Relaxed structures from a DFT study of H at the coincidence interface of Ru(0001) with N-terminated WC-type TaN(0001)

They can include metastable forms and reference structures, such as a clean host or a free molecule. Learned potentials proposed many of the starting structures, and made any amorphous part.

A periodic cell (HN52Ru95Ta39), relaxed in r2SCAN with the first 42 atoms held:
187
Lattice="10.8172 0 0 -5.4086 9.368 0 -5.4086 3.1227 22.3276" pbc="T T T"
Ta 5.382 3.135 19.034
Ta -2.513 3.827 19.01
Ta 0.411 4.533 19.034
Ta 3.305 5.283 19.022
Ta -4.585 6.02 19.01
Ta -1.65 6.718 19.01
Ta 1.244 7.453 19.029
Ta -6.669 8.159 19.029
Ta -3.723 8.896 19.034
Ta -0.824 9.621 19.022
Ta -8.732 10.321 19.029
Ta -5.82 11.028 19.022
Ta -2.916 11.767 19.061
N -2.916 5.522 20.111
N -0.888 3.342 20.158
N -5.817 4.856 20.158
N -0.02 6.228 20.165
N -4.975 7.676 20.165
N -2.042 8.367 20.158
N -9.161 12.029 20.165
N 2.049 4.13 20.273
N 2.893 6.957 20.268
N 0.831 9.142 20.268
N -7.063 9.834 20.268
N -4.194 10.517 20.273
N -1.194 11.285 20.273
Ru 2.553 5.537 21.945
Ru -0.228 10.146 21.945
Ru -5.663 10.25 21.945
Ru 3.923 3.107 22.012
Ru 1.165 3.283 22.012
Ru -6.988 7.843 22.005
Ru 1.131 7.888 22.005
Ru -8.298 10.202 22.005
Ru -3.017 10.175 22.012
Ru -4.207 3.129 22.051
Ru -1.509 3.239 22.06
Ru -5.596 5.445 22.06
Ru -2.916 5.522 22.095
Ru -0.198 5.599 22.051
Ru -4.342 7.836 22.051
Ru -1.642 7.881 22.06
Ru -2.902 5.519 1.74
Ru -0.206 0.826 1.79
Ru 2.5 0.834 1.811
Ru 5.222 0.832 1.79
Ru 7.928 0.828 1.756
Ru -1.545 3.175 1.758
Ru 1.154 3.18 1.804
Ru 3.862 3.168 1.803
Ru 6.584 3.164 1.763
Ru -0.202 5.541 1.764
Ru 2.504 5.528 1.793
Ru 5.212 5.513 1.756
Ru -4.272 7.844 1.761
Ru 3.847 7.85 1.755
Ru -1.553 7.862 1.755
Ru 1.152 7.874 1.755
Ru -0.17 2.38 3.927
Ru 2.524 2.383 3.937
Ru 5.223 2.388 3.926
Ru 7.941 2.383 3.891
Ru -1.529 4.731 3.875
Ru 1.17 4.728 3.911
Ru 3.869 4.724 3.908
Ru 6.578 4.727 3.875
Ru -2.891 7.079 3.887
Ru -0.183 7.081 3.888
Ru 2.515 7.074 3.909
Ru 5.217 7.067 3.889
Ru -4.235 9.413 3.918
Ru -1.537 9.424 3.915
Ru 1.176 9.419 3.911
Ru 3.879 9.407 3.911
Ru -1.511 3.164 6.049
Ru 6.603 3.161 6.047
Ru -2.871 5.509 6.029
Ru -0.164 5.509 6.048
Ru 5.246 5.506 6.043
Ru 1.192 7.853 6.049
Ru 1.188 3.168 6.082
Ru 3.893 3.164 6.079
Ru 2.535 5.512 6.063
Ru -4.226 7.843 6.055
Ru -1.513 7.845 6.051
Ru 3.891 7.845 6.051
Ru -5.571 10.184 6.08
Ru -2.871 10.183 6.11
Ru -0.153 10.187 6.066
Ru 2.546 10.185 6.056
Ru -1.505 4.725 8.14
Ru 6.612 4.719 8.137
Ru -0.132 2.362 8.208
Ru 2.555 2.354 8.226
Ru 5.272 2.376 8.193
Ru 7.971 2.371 8.154
Ru 1.211 4.724 8.218
Ru 3.898 4.734 8.184
Ru -2.857 7.072 8.157
Ru -0.134 7.062 8.159
Ru 2.551 7.063 8.208
Ru 5.25 7.066 8.174
Ru -4.199 9.42 8.23
Ru -1.515 9.403 8.209
Ru 1.215 9.399 8.204
Ru 3.908 9.395 8.199
H -1.807 10.695 9.516
Ru 6.709 3.112 10.21
Ru -1.428 3.224 10.217
Ru 5.268 5.405 10.217
Ru -2.873 5.501 10.184
Ru -0.173 5.587 10.221
Ru -1.582 7.831 10.248
Ru 3.985 3.102 10.294
Ru 1.257 3.189 10.31
Ru 2.593 5.468 10.332
Ru -4.275 7.794 10.257
Ru 3.926 7.794 10.296
Ru 1.161 7.869 10.291
Ru -0.128 10.166 10.348
Ru 2.653 10.22 10.279
Ru -5.495 10.278 10.359
N 4.145 1.95 12.015
N 2.011 4.124 12.018
N 2.864 6.965 11.966
N 0.777 9.145 11.991
N -7.115 9.866 12.026
N -4.273 10.603 12.002
N 6.99 2.694 12.133
N -0.921 3.368 12.137
N 4.973 4.856 12.119
N -0.044 6.212 12.113
N -5.012 7.703 12.095
N -2.129 8.395 12.063
N -2.945 5.544 12.158
Ta 2.447 2.41 13.187
Ta 3.275 5.303 13.248
Ta 1.211 7.463 13.239
Ta -6.71 8.174 13.244
Ta -3.784 8.93 13.211
Ta -0.878 9.626 13.22
Ta 2.034 10.33 13.239
Ta 5.339 3.143 13.267
Ta -2.552 3.85 13.263
Ta 0.377 4.558 13.268
Ta -4.619 6.035 13.263
Ta -1.682 6.745 13.257
Ta -5.873 11.045 13.26
N -3.785 2.647 14.744
N 2.044 4.084 14.723
N 4.945 4.821 14.741
N -0.022 6.255 14.738
N 2.875 6.973 14.71
N -5.027 7.701 14.73
N -2.101 8.43 14.722
N 0.803 9.14 14.71
N -7.108 9.843 14.723
N -4.187 10.578 14.717
N -1.29 11.3 14.721
N -0.866 3.357 14.751
N -2.939 5.535 14.751
Ta 2.471 2.406 16.134
Ta 5.375 3.129 16.142
Ta -2.522 3.844 16.139
Ta 0.392 4.562 16.143
Ta 3.298 5.288 16.137
Ta -4.604 6.016 16.136
Ta -1.684 6.736 16.133
Ta 1.223 7.453 16.135
Ta -6.682 8.171 16.136
Ta -3.765 8.898 16.128
Ta -0.856 9.619 16.128
Ta 2.055 10.333 16.136
Ta -5.846 11.048 16.14
N -3.765 2.639 17.539
N -0.846 3.346 17.537
N 4.958 4.813 17.535
N -2.929 5.529 17.52
N -0.012 6.249 17.537
N -5.01 7.695 17.535
N -2.084 8.423 17.53
N 2.059 4.074 17.558
N 2.886 6.968 17.555
N 0.82 9.138 17.553
N -7.085 9.841 17.557
N -4.163 10.568 17.556
N -1.272 11.299 17.557

A periodic cell (HN52Ru96Ta39), relaxed in r2SCAN with the first 42 atoms held:
188
Lattice="10.8172 0 0 -5.4086 9.368 0 -5.4086 3.1227 22.3276" pbc="T T T"
Ta 5.382 3.135 19.034
Ta -2.513 3.827 19.01
Ta 0.411 4.533 19.034
Ta 3.305 5.283 19.022
Ta -4.585 6.02 19.01
Ta -1.65 6.718 19.01
Ta 1.244 7.453 19.029
Ta -6.669 8.159 19.029
Ta -3.723 8.896 19.034
Ta -0.824 9.621 19.022
Ta -8.732 10.321 19.029
Ta -5.82 11.028 19.022
Ta -2.916 11.767 19.061
N -2.916 5.522 20.111
N -0.888 3.342 20.158
N -5.817 4.856 20.158
N -0.02 6.228 20.165
N -4.975 7.676 20.165
N -2.042 8.367 20.158
N -9.161 12.029 20.165
N 2.049 4.13 20.273
N 2.893 6.957 20.268
N 0.831 9.142 20.268
N -7.063 9.834 20.268
N -4.194 10.517 20.273
N -1.194 11.285 20.273
Ru 2.553 5.537 21.945
Ru -0.228 10.146 21.945
Ru -5.663 10.25 21.945
Ru 3.923 3.107 22.012
Ru 1.165 3.283 22.012
Ru -6.988 7.843 22.005
Ru 1.131 7.888 22.005
Ru -8.298 10.202 22.005
Ru -3.017 10.175 22.012
Ru -4.207 3.129 22.051
Ru -1.509 3.239 22.06
Ru -5.596 5.445 22.06
Ru -2.916 5.522 22.095
Ru -0.198 5.599 22.051
Ru -4.342 7.836 22.051
Ru -1.642 7.881 22.06
Ru -2.913 5.521 1.736
Ru -0.217 0.83 1.788
Ru 2.489 0.837 1.799
Ru 5.211 0.833 1.788
Ru 7.917 0.832 1.751
Ru -1.558 3.181 1.752
Ru 1.147 3.186 1.8
Ru 3.852 3.174 1.799
Ru 6.576 3.17 1.759
Ru -0.212 5.546 1.759
Ru 2.493 5.533 1.789
Ru 5.2 5.517 1.752
Ru -4.286 7.848 1.758
Ru -1.564 7.866 1.752
Ru 1.142 7.877 1.752
Ru 3.836 7.854 1.752
Ru -0.198 2.396 3.901
Ru 2.499 2.396 3.926
Ru 5.204 2.398 3.903
Ru 7.918 2.392 3.886
Ru -1.554 4.741 3.868
Ru 1.146 4.74 3.903
Ru 3.846 4.734 3.903
Ru 6.555 4.734 3.868
Ru -2.914 7.084 3.867
Ru -0.206 7.092 3.885
Ru 2.491 7.083 3.907
Ru 5.193 7.074 3.884
Ru -4.261 9.423 3.903
Ru -1.56 9.431 3.901
Ru 1.153 9.429 3.906
Ru 3.853 9.415 3.903
Ru -1.553 3.181 6.036
Ru 6.567 3.176 6.041
Ru -2.91 5.522 6.018
Ru -0.206 5.527 6.042
Ru 5.21 5.517 6.042
Ru -4.266 7.855 6.035
Ru -1.554 7.861 6.035
Ru 1.152 7.867 6.046
Ru 3.849 7.862 6.045
Ru 1.153 3.188 6.058
Ru 3.861 3.178 6.06
Ru 2.5 5.529 6.058
Ru -5.618 10.195 6.054
Ru -2.91 10.197 6.059
Ru -0.194 10.197 6.054
Ru 2.504 10.201 6.051
Ru -1.551 4.752 8.139
Ru -2.908 7.092 8.122
Ru -0.18 2.378 8.15
Ru 2.509 2.395 8.19
Ru 5.205 2.377 8.162
Ru 7.923 2.379 8.165
Ru 3.85 4.744 8.183
Ru 6.562 4.734 8.152
Ru 1.158 4.753 8.189
Ru -0.193 7.085 8.163
Ru 2.501 7.084 8.197
Ru 5.199 7.08 8.161
Ru -4.269 9.421 8.189
Ru -1.544 9.423 8.184
Ru 1.157 9.423 8.203
Ru 3.856 9.417 8.195
Ru 3.907 3.101 10.215
Ru 6.566 3.089 10.223
Ru -1.386 3.196 10.183
Ru 1.21 3.248 10.224
Ru 5.211 5.426 10.231
Ru -2.91 5.597 10.192
Ru -0.203 5.603 10.23
Ru -4.334 7.815 10.218
Ru -1.642 7.893 10.222
Ru -2.975 10.208 10.23
Ru 2.535 5.481 10.337
Ru 3.862 7.803 10.28
Ru 1.099 7.883 10.29
Ru -0.252 10.197 10.336
Ru 2.564 10.231 10.29
Ru -5.583 10.253 10.334
H -2.852 3.96 10.668
N 4.182 1.931 12.021
N 2.04 4.107 12.015
N 2.899 6.951 11.977
N 0.811 9.136 11.982
N -7.07 9.851 11.99
N -4.186 10.537 12.015
N 7.02 2.688 12.142
N -0.928 3.35 12.138
N 5.001 4.857 12.132
N -0.011 6.2 12.119
N -4.953 7.705 12.113
N -2.054 8.367 12.123
N -2.918 5.519 12.183
Ta 2.483 2.401 13.224
Ta 1.244 7.453 13.237
Ta -6.676 8.167 13.236
Ta 2.071 10.324 13.239
Ta -5.832 11.037 13.249
Ta 5.37 3.126 13.268
Ta -2.521 3.83 13.326
Ta 0.401 4.537 13.261
Ta 3.3 5.284 13.25
Ta -4.59 6.029 13.262
Ta -1.655 6.718 13.268
Ta -3.734 8.904 13.263
Ta -0.832 9.619 13.252
N 2.067 4.073 14.727
N 4.965 4.812 14.749
N 0 6.242 14.743
N 2.897 6.967 14.71
N -5.003 7.695 14.74
N -2.073 8.415 14.747
N 0.828 9.13 14.712
N -7.081 9.84 14.714
N -4.16 10.569 14.728
N -1.263 11.294 14.732
N -3.765 2.63 14.754
N -0.84 3.344 14.756
N -2.921 5.528 14.769
Ta 2.488 2.4 16.143
Ta 5.392 3.123 16.147
Ta 0.411 4.555 16.144
Ta 3.314 5.283 16.138
Ta -4.59 6.009 16.141
Ta -1.666 6.727 16.142
Ta 1.242 7.445 16.135
Ta -6.666 8.166 16.134
Ta -3.746 8.891 16.143
Ta -0.837 9.611 16.139
Ta 2.072 10.324 16.138
Ta -5.828 11.042 16.14
Ta -2.506 3.836 16.152
N -3.756 2.633 17.543
N -0.833 3.341 17.539
N 4.967 4.81 17.537
N -2.92 5.525 17.525
N 0.001 6.244 17.54
N -5.002 7.69 17.539
N -2.072 8.418 17.537
N 2.068 4.071 17.561
N 2.896 6.965 17.556
N 0.832 9.133 17.556
N -7.075 9.836 17.556
N -4.155 10.566 17.561
N -1.261 11.297 17.561

A slab (HN52Ru96Ta39), relaxed in r2SCAN with the first 42 atoms held:
188
Lattice="10.8172 0 0 -5.4086 9.368 0 0 0 33.39" pbc="T T F"
Ta 4.583 0.255 13.347
Ta -0.413 1.661 13.347
Ta 8.302 3.828 13.335
Ta 3.303 5.285 13.347
Ta 6.23 6.021 13.335
Ta -1.652 6.719 13.335
Ta 7.492 0.954 13.354
Ta 2.491 2.4 13.387
Ta 5.381 3.136 13.359
Ta 0.409 4.535 13.359
Ta 1.243 7.454 13.354
Ta 4.147 8.16 13.354
Ta -3.725 8.898 13.359
N -2.918 5.523 14.436
N 7.064 2.662 14.49
N -0.89 3.343 14.483
N 4.998 4.857 14.483
N -0.022 6.229 14.49
N 5.84 7.677 14.49
N -2.044 8.369 14.483
N 9.161 0.468 14.593
N 1.214 1.15 14.598
N 4.213 1.919 14.598
N 2.047 4.132 14.598
N 2.891 6.958 14.593
N 0.83 9.143 14.593
Ru 2.39 0.808 16.337
Ru 5.179 0.779 16.27
Ru 7.926 0.835 16.33
Ru -0.256 0.883 16.27
Ru 3.921 3.108 16.337
Ru 1.163 3.284 16.337
Ru 2.551 5.538 16.27
Ru 3.827 7.844 16.33
Ru 1.129 7.889 16.33
Ru 6.608 3.131 16.376
Ru -1.511 3.24 16.385
Ru 5.219 5.446 16.385
Ru -2.918 5.523 16.42
Ru -0.2 5.601 16.376
Ru -4.344 7.837 16.376
Ru -1.644 7.882 16.385
H 2.911 6.965 5.396
N 2.91 6.965 6.412
N 9.079 0.443 6.504
N 1.238 1.21 6.529
N 4.163 1.923 6.529
N 7.055 2.679 6.496
N -0.86 3.338 6.497
N 2.069 4.132 6.51
N 4.99 4.879 6.5
N -2.884 5.519 6.487
N 0.065 6.208 6.498
N 5.786 7.66 6.5
N -2.09 8.396 6.521
N 0.869 9.11 6.504
Ta 4.575 0.226 7.524
Ta 7.455 1.011 7.49
Ta -0.42 1.64 7.52
Ta 2.497 2.413 7.535
Ta 5.363 3.138 7.522
Ta 8.316 3.841 7.489
Ta 0.381 4.513 7.493
Ta 3.34 5.228 7.544
Ta 6.292 6.003 7.476
Ta -1.63 6.742 7.508
Ta 1.192 7.461 7.539
Ta 4.198 8.207 7.543
Ta -3.762 8.891 7.526
N 2.906 6.965 8.996
N 9.18 0.483 9.099
N 1.251 1.199 9.112
N 4.149 1.921 9.112
N 7.065 2.626 9.09
N -0.826 3.362 9.091
N 2.085 4.059 9.105
N 4.97 4.77 9.098
N -2.927 5.526 9.081
N -0.023 6.265 9.093
N 5.83 7.711 9.095
N -2.084 8.415 9.103
N 0.806 9.126 9.097
Ta 6.229 6.003 10.449
Ta 4.571 0.243 10.476
Ta 7.488 0.955 10.462
Ta -0.415 1.68 10.473
Ta 2.491 2.398 10.492
Ta 5.401 3.118 10.474
Ta 8.315 3.839 10.453
Ta 0.412 4.563 10.463
Ta 3.318 5.28 10.463
Ta -1.673 6.727 10.46
Ta 1.241 7.446 10.461
Ta 4.157 8.165 10.462
Ta -3.745 8.889 10.476
N -2.923 5.521 11.845
N 9.153 0.467 11.889
N 1.252 1.197 11.9
N 4.153 1.931 11.9
N 7.071 2.635 11.868
N -0.836 3.349 11.865
N 2.068 4.077 11.895
N 4.969 4.81 11.865
N -0.002 6.247 11.868
N 2.897 6.965 11.885
N 5.814 7.684 11.868
N -2.071 8.414 11.87
N 0.835 9.132 11.889
Ru 1.136 1.635 18.403
Ru 3.83 1.612 18.403
Ru 6.527 1.605 18.411
Ru 9.247 1.621 18.406
Ru -0.201 3.959 18.439
Ru 2.504 3.956 18.403
Ru 5.184 3.953 18.439
Ru 1.161 6.295 18.411
Ru 3.845 6.307 18.406
Ru -0.214 8.643 18.406
Ru 2.49 8.646 18.39
Ru -2.922 8.66 18.439
Ru 5.19 8.671 18.411
Ru 7.892 3.961 18.452
Ru -1.562 6.299 18.452
Ru 6.548 6.311 18.452
Ru -0.217 0.849 20.541
Ru 5.186 0.833 20.542
Ru 7.895 0.841 20.529
Ru 2.499 5.52 20.542
Ru 1.137 7.862 20.529
Ru 3.844 7.867 20.53
Ru 2.481 0.843 20.565
Ru -1.568 3.187 20.558
Ru 1.144 3.187 20.566
Ru 3.842 3.172 20.565
Ru 6.549 3.176 20.559
Ru -2.919 5.524 20.572
Ru -0.212 5.529 20.559
Ru 5.199 5.521 20.559
Ru -4.278 7.866 20.559
Ru -1.572 7.862 20.558
Ru 1.134 1.621 22.712
Ru 3.841 1.621 22.712
Ru 6.545 1.618 22.706
Ru 9.247 1.618 22.702
Ru -0.216 3.963 22.706
Ru 2.487 3.965 22.712
Ru 5.191 3.963 22.705
Ru 7.895 3.962 22.71
Ru -1.567 6.307 22.711
Ru 1.137 6.309 22.706
Ru 3.837 6.309 22.702
Ru 6.542 6.308 22.71
Ru -2.921 8.649 22.706
Ru -0.213 8.649 22.703
Ru 2.487 8.648 22.692
Ru 5.188 8.649 22.706
Ru -0.22 0.841 24.835
Ru 2.485 0.841 24.841
Ru 5.19 0.841 24.835
Ru 7.895 0.839 24.835
Ru -1.57 3.182 24.837
Ru 1.134 3.183 24.84
Ru 3.837 3.182 24.84
Ru 6.541 3.182 24.839
Ru -2.923 5.525 24.841
Ru -0.217 5.525 24.839
Ru 2.485 5.526 24.835
Ru 5.188 5.524 24.837
Ru -4.276 7.869 24.839
Ru -1.571 7.869 24.838
Ru 1.135 7.869 24.835
Ru 3.836 7.867 24.835
Ru 1.135 1.623 26.887
Ru 3.837 1.623 26.887
Ru 6.545 1.62 26.884
Ru 9.247 1.621 26.884
Ru -0.216 3.965 26.883
Ru 2.486 3.963 26.887
Ru 5.19 3.962 26.883
Ru 7.896 3.962 26.881
Ru -1.569 6.308 26.881
Ru 1.135 6.309 26.884
Ru 3.838 6.307 26.884
Ru 6.541 6.307 26.881
Ru -2.924 8.65 26.884
Ru -0.217 8.649 26.884
Ru 2.486 8.648 26.881
Ru 5.188 8.648 26.884

A slab (HN52Ru96Ta39), relaxed in r2SCAN with the first 42 atoms held:
188
Lattice="10.8172 0 0 -5.4086 9.368 0 0 0 33.39" pbc="T T F"
Ta 4.583 0.255 13.347
Ta -0.413 1.661 13.347
Ta 8.302 3.828 13.335
Ta 3.303 5.285 13.347
Ta 6.23 6.021 13.335
Ta -1.652 6.719 13.335
Ta 7.492 0.954 13.354
Ta 2.491 2.4 13.387
Ta 5.381 3.136 13.359
Ta 0.409 4.535 13.359
Ta 1.243 7.454 13.354
Ta 4.147 8.16 13.354
Ta -3.725 8.898 13.359
N -2.918 5.523 14.436
N 7.064 2.662 14.49
N -0.89 3.343 14.483
N 4.998 4.857 14.483
N -0.022 6.229 14.49
N 5.84 7.677 14.49
N -2.044 8.369 14.483
N 9.161 0.468 14.593
N 1.214 1.15 14.598
N 4.213 1.919 14.598
N 2.047 4.132 14.598
N 2.891 6.958 14.593
N 0.83 9.143 14.593
Ru 2.39 0.808 16.337
Ru 5.179 0.779 16.27
Ru 7.926 0.835 16.33
Ru -0.256 0.883 16.27
Ru 3.921 3.108 16.337
Ru 1.163 3.284 16.337
Ru 2.551 5.538 16.27
Ru 3.827 7.844 16.33
Ru 1.129 7.889 16.33
Ru 6.608 3.131 16.376
Ru -1.511 3.24 16.385
Ru 5.219 5.446 16.385
Ru -2.918 5.523 16.42
Ru -0.2 5.601 16.376
Ru -4.344 7.837 16.376
Ru -1.644 7.882 16.385
N 9.145 0.488 6.51
N 1.241 1.208 6.515
N 4.154 1.928 6.515
N 7.065 2.649 6.507
N -0.841 3.37 6.507
N 2.074 4.09 6.515
N 4.987 4.812 6.507
N -2.919 5.531 6.499
N -0.006 6.25 6.507
N 2.907 6.973 6.511
N 5.818 7.695 6.507
N -2.087 8.412 6.507
N 0.825 9.133 6.511
Ta 4.567 0.24 7.512
Ta 7.479 0.962 7.509
Ta -0.422 1.685 7.512
Ta 2.49 2.402 7.522
Ta 5.399 3.123 7.512
Ta 8.312 3.844 7.501
Ta 0.411 4.561 7.512
Ta 3.324 5.283 7.512
Ta 6.235 6.008 7.501
Ta -1.67 6.725 7.501
Ta 1.243 7.444 7.509
Ta 4.155 8.17 7.509
Ta -3.749 8.891 7.512
N 9.148 0.476 9.092
N 1.248 1.2 9.1
N 4.152 1.922 9.1
N 7.063 2.636 9.089
N -0.834 3.356 9.09
N 2.074 4.076 9.1
N 4.981 4.8 9.09
N -2.918 5.522 9.081
N 0 6.241 9.089
N 2.905 6.964 9.092
N 5.819 7.689 9.089
N -2.083 8.41 9.09
N 0.828 9.126 9.092
Ta 4.573 0.242 10.469
Ta 7.484 0.958 10.468
Ta -0.419 1.676 10.469
Ta 2.491 2.4 10.486
Ta 5.4 3.123 10.469
Ta 8.315 3.838 10.456
Ta 0.411 4.558 10.469
Ta 3.319 5.282 10.469
Ta 6.233 6.005 10.456
Ta -1.667 6.724 10.456
Ta 1.242 7.445 10.468
Ta 4.155 8.164 10.467
Ta -3.746 8.887 10.469
N -2.918 5.522 11.846
N 9.152 0.469 11.89
N 1.253 1.197 11.896
N 4.152 1.93 11.896
N 7.067 2.638 11.869
N -0.836 3.344 11.866
N 2.067 4.074 11.896
N 4.972 4.809 11.866
N -0.003 6.244 11.869
N 2.897 6.965 11.89
N 5.817 7.686 11.869
N -2.072 8.415 11.866
N 0.832 9.134 11.89
Ru 1.137 1.634 18.404
Ru 3.831 1.611 18.402
Ru 6.527 1.604 18.411
Ru 9.246 1.622 18.406
Ru -0.202 3.958 18.439
Ru 2.504 3.956 18.403
Ru 5.185 3.953 18.439
Ru 1.161 6.295 18.411
Ru 3.846 6.306 18.405
Ru -0.213 8.643 18.406
Ru 2.49 8.646 18.39
Ru -2.923 8.66 18.439
Ru 5.191 8.671 18.411
Ru 7.892 3.961 18.452
Ru -1.562 6.298 18.452
Ru 6.549 6.31 18.452
Ru -0.215 0.848 20.543
Ru 5.185 0.832 20.541
Ru 7.897 0.841 20.528
Ru 2.499 5.519 20.541
Ru 1.138 7.861 20.529
Ru 3.845 7.867 20.529
Ru 2.48 0.841 20.568
Ru -1.567 3.186 20.558
Ru 1.145 3.185 20.564
Ru 3.842 3.17 20.565
Ru 6.549 3.175 20.558
Ru -2.919 5.523 20.572
Ru -0.211 5.528 20.558
Ru 5.2 5.521 20.558
Ru -4.276 7.867 20.561
Ru -1.572 7.862 20.557
Ru 1.135 1.621 22.718
Ru 3.842 1.62 22.716
Ru 6.546 1.616 22.704
Ru 9.248 1.617 22.706
Ru -0.216 3.962 22.702
Ru 2.489 3.964 22.708
Ru 5.191 3.963 22.704
Ru 7.897 3.961 22.708
Ru -1.566 6.305 22.707
Ru 1.139 6.307 22.706
Ru 3.838 6.307 22.699
Ru 6.543 6.307 22.714
Ru -2.919 8.648 22.712
Ru -0.212 8.649 22.699
Ru 2.488 8.648 22.689
Ru 5.188 8.647 22.711
Ru -0.219 0.839 24.841
Ru 2.486 0.841 24.848
Ru 5.192 0.837 24.833
Ru 7.895 0.837 24.833
Ru -1.567 3.182 24.835
Ru 1.134 3.189 24.833
Ru 3.837 3.182 24.838
Ru 6.541 3.181 24.834
Ru -2.921 5.524 24.839
Ru -0.218 5.523 24.841
Ru 2.489 5.523 24.836
Ru 5.188 5.524 24.835
Ru -4.276 7.867 24.845
Ru -1.563 7.864 24.83
Ru 1.135 7.87 24.837
Ru 3.831 7.863 24.828
Ru 1.137 1.632 26.907
Ru 3.851 1.629 26.885
Ru 6.545 1.62 26.88
Ru 9.235 1.626 26.882
Ru -0.219 3.964 26.883
Ru 2.49 3.961 26.886
Ru 5.191 3.961 26.879
Ru 7.895 3.96 26.877
Ru -1.57 6.304 26.881
Ru 1.136 6.308 26.882
Ru 3.841 6.304 26.883
Ru 6.542 6.291 26.879
Ru -2.915 8.644 26.901
Ru 5.179 8.641 26.904
Ru -0.215 8.651 26.884
Ru 2.486 8.65 26.881
H 1.137 0.06 27.969
